Relaxed crystal structures

CuGa3O6 (P-31m), relaxed in r2SCAN:
{"group": "P-31m", "cell": {"a": 4.967, "c": 4.788}, "sites": [["Cu", "1a", 0, 0, 0], ["Ga", "1b", 0, 0, 0.5], ["Ga", "2c", "1/3", "2/3", 0], ["O", "6k", 0.3224, 0, 0.2278]]}

CuGa3O6 (Cm), relaxed in r2SCAN:
{"group": "Cm", "cell": {"a": 12.166, "b": 3.037, "c": 5.807, "beta": 103.64}, "sites": [["Ga", "2a", 0.0905, 0, 0.7946], ["Ga", "2a", 0.9079, 0, 0.1961], ["Cu", "2a", 0.6588, 0, 0.3179], ["Ga", "2a", 0.3402, 0, 0.6776], ["O", "2a", 0.1704, 0, 0.1062], ["O", "2a", 0.833, 0, 0.8824], ["O", "2a", 0.1726, 0, 0.559], ["O", "2a", 0.8274, 0, 0.433], ["O", "2a", 0.4947, 0, 0.2441], ["O", "2a", 0.5037, 0, 0.7397]]}

CuGa3O6 (Pmna), relaxed in r2SCAN:
{"group": "Pmna", "cell": {"a": 5.855, "b": 4.587, "c": 8.021}, "sites": [["Ga", "2a", 0, 0, 0], ["Cu", "2b", 0.5, 0, 0], ["Ga", "4g", 0.25, 0.5075, 0.25], ["O", "4h", 0, 0.2778, 0.2162], ["O", "8i", 0.2619, 0.7727, 0.0747]]}

CuGa3O6 (P-1), relaxed in r2SCAN:
{"group": "P-1", "cell": {"a": 6.264, "b": 6.074, "c": 5.814, "alpha": 89.94, "beta": 103.27, "gamma": 76.01}, "sites": [["Ga", "2i", 0.1819, 0.9542, 0.7983], ["Ga", "2i", 0.1851, 0.4551, 0.8017], ["Ga", "2i", 0.6828, 0.8298, 0.6834], ["Cu", "2i", 0.6807, 0.3302, 0.6755], ["O", "2i", 0.336, 0.9168, 0.1114], ["O", "2i", 0.3375, 0.4147, 0.1139], ["O", "2i", 0.3445, 0.9164, 0.5624], ["O", "2i", 0.3455, 0.4106, 0.563], ["O", "2i", 0.9894, 0.7514, 0.2498], ["O", "2i", 0.9908, 0.2528, 0.2549]]}

CuGa3O6 (C2/m), relaxed in r2SCAN:
{"group": "C2/m", "cell": {"a": 9.77, "b": 3.103, "c": 6.95, "beta": 89.13}, "sites": [["Ga", "2a", 0, 0, 0], ["Cu", "2c", 0, 0, 0.5], ["Ga", "4i", 0.7315, 0, 0.261], ["O", "4i", 0.9191, 0, 0.266], ["O", "4i", 0.625, 0, 0.0481], ["O", "4i", 0.1698, 0, 0.3884]]}

CuGa3O6 (R3), relaxed in r2SCAN:
{"group": "R3", "cell": {"a": 4.979, "c": 13.434}, "sites": [["Cu", "3a", 0, 0, 0.3554], ["Ga", "3a", 0, 0, 0.1488], ["Ga", "3a", 0, 0, 0.6522], ["Ga", "3a", 0, 0, 0.8608], ["O", "9b", 0.3037, -0.0018, 0.2551], ["O", "9b", 0.6979, -0.0003, 0.7559]]}

CuGa3O6 (Ia-3), relaxed in r2SCAN:
{"group": "Ia-3", "cell": {"a": 9.25}, "sites": [["Cu", "8b", 0.25, 0.25, 0.25], ["Ga", "24d", 0.4641, 0, 0.25], ["O", "48e", 0.3901, 0.156, 0.3842]]}

CuGa3O6 (P21/c), relaxed in r2SCAN:
{"group": "P2_1/c", "cell": {"a": 14.53, "b": 4.978, "c": 5.328, "beta": 95.31}, "sites": [["Cu", "4e", 0.074, -0.0005, 0.6942], ["Ga", "4e", 0.1748, 0.0019, 0.2855], ["Ga", "4e", 0.3218, 0.0017, 0.7095], ["Ga", "4e", 0.4273, -0.0007, 0.2889], ["O", "4e", 0.1238, 0.3011, 0.496], ["O", "4e", 0.2005, 0.8461, 0.6501], ["O", "4e", 0.049, 0.8441, 0.3493], ["O", "4e", 0.3744, 0.8038, -0.001], ["O", "4e", 0.4508, 0.3478, 0.1514], ["O", "4e", 0.2981, 0.349, 0.8469]]}

CuGa3O6 (P2/c), relaxed in r2SCAN:
{"group": "P2/c", "cell": {"a": 29.093, "b": 4.973, "c": 5.322, "beta": 95.36}, "sites": [["Cu", "4g", 0.0243, 0.7504, 0.5519], ["Cu", "4g", 0.0988, 0.751, 0.9402], ["Ga", "4g", 0.149, 0.7484, 0.532], ["Ga", "4g", 0.2225, 0.7482, 0.9556], ["Ga", "4g", 0.2753, 0.7508, 0.5355], ["Ga", "4g", 0.3479, 0.7498, 0.9578], ["Ga", "4g", 0.4009, 0.7499, 0.5377], ["Ga", "4g", 0.4735, 0.7501, 0.9601], ["O", "2e", 0, 0.055, 0.75], ["O", "4g", 0.0374, 0.5976, 0.9001], ["O", "4g", 0.0861, 0.0942, 0.0946], ["O", "4g", 0.1233, 0.5509, 0.2428], ["O", "4g", 0.162, 0.0959, 0.396], ["O", "4g", 0.2106, 0.599, 0.5931], ["O", "4g", 0.2489, 0.0538, 0.7453], ["O", "4g", 0.287, 0.5978, 0.8979], ["O", "4g", 0.3363, 0.0981, 0.0955], ["O", "4g", 0.3744, 0.5537, 0.2478], ["O", "4g", 0.4126, 0.0982, 0.4001], ["O", "4g", 0.4619, 0.5982, 0.5977], ["O", "2f", 0.5, 0.0537, 0.75]]}

CuGa3O6 (P21/m), relaxed in r2SCAN:
{"group": "P2_1/m", "cell": {"a": 12.16, "b": 3.036, "c": 5.807, "beta": 103.66}, "sites": [["Ga", "2e", 0.8433, 0.25, 0.8036], ["Ga", "2e", 0.6607, 0.25, 0.2041], ["Cu", "2e", 0.0892, 0.25, 0.6741], ["Ga", "2e", 0.4083, 0.25, 0.3146], ["O", "2e", 0.9233, 0.25, 0.1146], ["O", "2e", 0.5855, 0.25, 0.8899], ["O", "2e", 0.9225, 0.25, 0.5627], ["O", "2e", 0.5778, 0.25, 0.4373], ["O", "2e", 0.2439, 0.25, 0.2528], ["O", "2e", 0.253, 0.25, 0.7488]]}

CuGa3O6 (P21/m), relaxed in r2SCAN:
{"group": "P2_1/m", "cell": {"a": 24.368, "b": 3.041, "c": 5.83, "beta": 104.16}, "sites": [["Cu", "2e", 0.925, 0.25, 0.8077], ["Ga", "2e", 0.4202, 0.25, 0.7941], ["Ga", "2e", 0.3286, 0.25, 0.2016], ["Ga", "2e", 0.8308, 0.25, 0.2091], ["Cu", "2e", 0.0453, 0.25, 0.6677], ["Ga", "2e", 0.546, 0.25, 0.6861], ["Ga", "2e", 0.2028, 0.25, 0.3101], ["Ga", "2e", 0.7052, 0.25, 0.3185], ["O", "2e", 0.9581, 0.25, 0.1229], ["O", "2e", 0.457, 0.25, 0.1091], ["O", "2e", 0.2918, 0.25, 0.8866], ["O", "2e", 0.7936, 0.25, 0.8938], ["O", "2e", 0.9615, 0.25, 0.5625], ["O", "2e", 0.4614, 0.25, 0.5626], ["O", "2e", 0.2875, 0.25, 0.4335], ["O", "2e", 0.7897, 0.25, 0.4422], ["O", "2e", 0.1204, 0.25, 0.242], ["O", "2e", 0.6234, 0.25, 0.2578], ["O", "2e", 0.1268, 0.25, 0.7392], ["O", "2e", 0.6277, 0.25, 0.7464]]}

CuGa3O6 (Pna21), relaxed in r2SCAN:
{"group": "Pna2_1", "cell": {"a": 5.052, "b": 8.618, "c": 9.258}, "sites": [["Cu", "4a", 0.6758, 0.8359, 0], ["Ga", "4a", 0.1796, 0.3468, 0.779], ["Ga", "4a", 0.8239, 0.6506, 0.689], ["Ga", "4a", 0.6665, 0.4712, 0.9882], ["O", "4a", 0.3358, 0.8418, 0.8905], ["O", "4a", 0.0282, 0.4867, 0.6242], ["O", "4a", 0.4828, 0.6682, 0.6297], ["O", "4a", 0.5129, 0.674, 0.1194], ["O", "4a", 0.8387, 0.3306, 0.8631], ["O", "4a", 0.3416, 0.5002, 0.8924]]}

CuGa3O6 (Pc), relaxed in r2SCAN:
{"group": "Pc", "cell": {"a": 29.115, "b": 4.975, "c": 5.32, "beta": 95.28}, "sites": [["Cu", "2a", 0.025, 0.7506, 0.552], ["Cu", "2a", 0.1495, 0.7497, 0.5513], ["Cu", "2a", 0.274, 0.7503, 0.5497], ["Cu", "2a", 0.3986, 0.7491, 0.5481], ["Ga", "2a", 0.5246, 0.7509, 0.5333], ["Ga", "2a", 0.6502, 0.7499, 0.5348], ["Ga", "2a", 0.7757, 0.7501, 0.536], ["Ga", "2a", 0.901, 0.7523, 0.5372], ["Ga", "2a", 0.099, 0.7501, 0.959], ["Ga", "2a", 0.2235, 0.7496, 0.9574], ["Ga", "2a", 0.348, 0.7504, 0.956], ["Ga", "2a", 0.4718, 0.7489, 0.9543], ["Ga", "2a", 0.5973, 0.7499, 0.9554], ["Ga", "2a", 0.7227, 0.7501, 0.9566], ["Ga", "2a", 0.8483, 0.749, 0.9579], ["Ga", "2a", 0.9745, 0.75, 0.9599], ["O", "2a", 0.0007, 0.0521, 0.749], ["O", "2a", 0.038, 0.5971, 0.8982], ["O", "2a", 0.0871, 0.1003, 0.095], ["O", "2a", 0.1252, 0.5525, 0.2481], ["O", "2a", 0.1624, 0.097, 0.3969], ["O", "2a", 0.2115, 0.6, 0.5939], ["O", "2a", 0.2497, 0.0524, 0.7465], ["O", "2a", 0.2869, 0.5972, 0.8955], ["O", "2a", 0.3361, 0.1007, 0.0918], ["O", "2a", 0.3741, 0.5526, 0.2455], ["O", "2a", 0.4113, 0.0956, 0.3934], ["O", "2a", 0.4612, 0.5978, 0.5959], ["O", "2a", 0.4988, 0.0537, 0.7426], ["O", "2a", 0.537, 0.5972, 0.896], ["O", "2a", 0.5861, 0.0986, 0.0927], ["O", "2a", 0.6244, 0.5537, 0.2441], ["O", "2a", 0.6624, 0.0975, 0.3967], ["O", "2a", 0.7117, 0.5987, 0.5939], ["O", "2a", 0.7499, 0.0537, 0.7453], ["O", "2a", 0.7879, 0.5975, 0.8978], ["O", "2a", 0.8372, 0.0982, 0.0952], ["O", "2a", 0.8754, 0.5539, 0.247], ["O", "2a", 0.9135, 0.0988, 0.3996], ["O", "2a", 0.962, 0.5974, 0.5963]]}

CuGa3O6 (P2/m), relaxed in r2SCAN:
{"group": "P2/m", "cell": {"a": 36.835, "b": 3.02, "c": 5.794, "beta": 103.51}, "sites": [["Cu", "1a", 0, 0, 0], ["Cu", "1c", 0, 0, 0.5], ["Cu", "2n", 0.0558, 0.5, 0.3261], ["Cu", "2m", 0.1121, 0, 0.6804], ["Ga", "2n", 0.1366, 0.5, 0.1997], ["Ga", "2n", 0.1955, 0.5, 0.7978], ["Ga", "2m", 0.2194, 0, 0.3178], ["Ga", "2n", 0.2798, 0.5, 0.6897], ["Ga", "2m", 0.3029, 0, 0.209], ["Ga", "2m", 0.3631, 0, 0.7966], ["Ga", "2n", 0.386, 0.5, 0.3166], ["Ga", "2m", 0.4469, 0, 0.6863], ["Ga", "2n", 0.4699, 0.5, 0.2062], ["O", "2n", -0.0009, 0.5, 0.734], ["O", "2m", 0.051, 0, 0.1093], ["O", "2m", 0.0555, 0, 0.5451], ["O", "2n", 0.1095, 0.5, 0.4374], ["O", "2n", 0.1092, 0.5, 0.891], ["O", "2m", 0.1653, 0, 0.2576], ["O", "2m", 0.1667, 0, 0.7513], ["O", "2n", 0.2211, 0.5, 0.1112], ["O", "2n", 0.2237, 0.5, 0.5677], ["O", "2m", 0.2751, 0, 0.4402], ["O", "2m", 0.2782, 0, 0.8956], ["O", "2n", 0.332, 0.5, 0.2596], ["O", "2n", 0.334, 0.5, 0.7461], ["O", "2m", 0.3879, 0, 0.1101], ["O", "2m", 0.3909, 0, 0.5656], ["O", "2n", 0.4421, 0.5, 0.4372], ["O", "2n", 0.4451, 0.5, 0.8927], ["O", "2m", 0.499, 0, 0.2567]]}

CuGa3O6 (R-3), relaxed in r2SCAN:
{"group": "R-3", "cell": {"a": 4.973, "c": 107.438}, "sites": [["Cu", "6c", 0, 0, 0.0187], ["Cu", "6c", 0, 0, 0.2941], ["Cu", "6c", 0, 0, 0.3314], ["Cu", "6c", 0, 0, 0.3559], ["Ga", "6c", 0, 0, 0.0438], ["Ga", "6c", 0, 0, 0.0804], ["Ga", "6c", 0, 0, 0.1067], ["Ga", "6c", 0, 0, 0.143], ["Ga", "6c", 0, 0, 0.1694], ["Ga", "6c", 0, 0, 0.2057], ["Ga", "6c", 0, 0, 0.2321], ["Ga", "6c", 0, 0, 0.2684], ["Ga", "6c", 0, 0, 0.3928], ["Ga", "6c", 0, 0, 0.4192], ["Ga", "6c", 0, 0, 0.4555], ["Ga", "6c", 0, 0, 0.4819], ["O", "18f", 0, 0.3037, 0.1562], ["O", "18f", -0.0002, 0.3035, 0.406], ["O", "18f", 0, 0.3037, 0.7811], ["O", "18f", 0, 0.6963, 0.0936], ["O", "18f", 0, 0.6963, 0.4687], ["O", "18f", 0.0018, 0.6956, 0.7186], ["O", "18f", -0.0007, 0.6957, 0.3436], ["O", "18f", 0.004, 0.6987, 0.9691]]}
